Relaxed crystal structures

SrMnO2 (P3m1), relaxed in r2SCAN+U:
{"group": "P3m1", "cell": {"a": 3.539, "c": 5.764}, "sites": [["Mn", "1a", 0, 0, 0.101], ["O", "1a", 0, 0, 0.4362], ["O", "1b", "1/3", "2/3", -0.051], ["Sr", "1c", "2/3", "1/3", 0.6379]]}

SrMn3Sb2O9 (P63/mcm), relaxed in r2SCAN+U:
{"group": "P6_3/mcm", "cell": {"a": 5.921, "c": 13.071}, "sites": [["Sr", "2b", 0, 0, 0], ["Sb", "4d", "1/3", "2/3", 0], ["Mn", "6g", 0.3387, 0, 0.25], ["O", "2a", 0, 0, 0.25], ["O", "4c", "1/3", "2/3", 0.25], ["O", "12k", 0.3825, 0, 0.0792]]}

LaMnO3 (P63cm), relaxed in r2SCAN+U:
{"group": "P6_3cm", "cell": {"a": 6.573, "c": 11.472}, "sites": [["La", "2a", 0, 0, 0.271], ["La", "4b", "1/3", "2/3", 0.2474], ["Mn", "6c", 0.3341, 0, 0.0061], ["O", "6c", 0.3209, 0, 0.1675], ["O", "6c", 0.6541, 0, 0.3448], ["O", "2a", 0, 0, 0.4942], ["O", "4b", "1/3", "2/3", 0.0138]]}

SrMn3O4 (P-43m), relaxed in r2SCAN+U:
{"group": "P-43m", "cell": {"a": 4.923}, "sites": [["Sr", "1a", 0, 0, 0], ["Mn", "3c", 0, 0.5, 0.5], ["O", "4e", 0.2741, 0.2741, 0.2741]]}

SrMn3O4 (P-43m), relaxed in HSE06:
{"group": "P-43m", "cell": {"a": 4.914}, "sites": [["Sr", "1a", 0, 0, 0], ["Mn", "3c", 0, 0.5, 0.5], ["O", "4e", 0.2737, 0.2737, 0.2737]]}

SrMn3O4 (Cc), relaxed in r2SCAN+U:
{"group": "Cc", "cell": {"a": 7.593, "b": 9.379, "c": 6.387, "beta": 98.62}, "sites": [["Sr", "4a", 0, 0.21, 0], ["Mn", "4a", 0.0852, 0.1347, 0.5304], ["Mn", "4a", 0.2477, 0.4706, 0.1858], ["Mn", "4a", 0.3998, 0.0842, 0.9409], ["O", "4a", 0.0139, 0.015, 0.2666], ["O", "4a", 0.1742, 0.3833, 0.458], ["O", "4a", 0.3341, 0.2738, 0.072], ["O", "4a", 0.3504, 0.0859, 0.6156]]}

SrCr3O4 (Pm-3n), relaxed in r2SCAN+U:
{"group": "Pm-3n", "cell": {"a": 5.783}, "sites": [["Sr", "2a", 0, 0, 0], ["Cr", "6c", 0.25, 0, 0.5], ["O", "8e", 0.25, 0.25, 0.25]]}

MnO (P-6m2), relaxed in r2SCAN+U:
{"group": "P-6m2", "cell": {"a": 3.375, "c": 3.49}, "sites": [["Mn", "1a", 0, 0, 0], ["O", "1c", "1/3", "2/3", 0]]}

SrMn3O4 (P63mc), relaxed in r2SCAN+U:
{"group": "P6_3mc", "cell": {"a": 7.091, "c": 5.497}, "sites": [["Sr", "2b", "1/3", "2/3", 0.98], ["Mn", "6c", 0.8389, 0.1611, -0.0136], ["O", "2b", "1/3", "2/3", 0.4345], ["O", "6c", 0.8499, 0.1501, 0.3548]]}

SrMn7O8 (P3m1), relaxed in r2SCAN+U:
{"group": "P3m1", "cell": {"a": 6.912, "c": 5.449}, "sites": [["Sr", "1b", "1/3", "2/3", 0.99], ["Mn", "3d", 0.8325, 0.1675, -0.014], ["Mn", "1c", "2/3", "1/3", 0.4855], ["Mn", "3d", 0.1605, 0.8395, 0.4903], ["O", "1b", "1/3", "2/3", 0.441], ["O", "3d", 0.8317, 0.1683, 0.3661], ["O", "1c", "2/3", "1/3", 0.8682], ["O", "3d", 0.1485, 0.8515, 0.8615]]}
